Relaxed crystal structures

V2Be (I4/mcm), relaxed in r2SCAN:
{"group": "I4/mcm", "cell": {"a": 5.6, "c": 4.538}, "sites": [["Be", "4a", 0, 0, 0.25], ["V", "8h", 0.1561, 0.6561, 0]]}

W2Be (I4/mcm), relaxed in PBEsol:
{"group": "I4/mcm", "cell": {"a": 5.713, "c": 4.729}, "sites": [["Be", "4a", 0, 0, 0.25], ["W", "8h", 0.1679, 0.6679, 0]]}

Ta2Fe (I4/mcm), relaxed in PBEsol:
{"group": "I4/mcm", "cell": {"a": 6.001, "c": 5.067}, "sites": [["Fe", "4a", 0, 0, 0.25], ["Ta", "8h", 0.1643, 0.6643, 0]]}

Ta2Mn (I4/mcm), relaxed in r2SCAN:
{"group": "I4/mcm", "cell": {"a": 6.181, "c": 5.072}, "sites": [["Mn", "4a", 0, 0, 0.25], ["Ta", "8h", 0.1625, 0.6625, 0]]}

Hf2Ni (I4/mcm), relaxed in PBEsol:
{"group": "I4/mcm", "cell": {"a": 6.35, "c": 5.136}, "sites": [["Ni", "4a", 0, 0, 0.25], ["Hf", "8h", 0.1636, 0.6636, 0]]}

Ti2Fe (I4/mcm), relaxed in r2SCAN:
{"group": "I4/mcm", "cell": {"a": 6.073, "c": 5.032}, "sites": [["Fe", "4a", 0, 0, 0.25], ["Ti", "8h", 0.1655, 0.6655, 0]]}
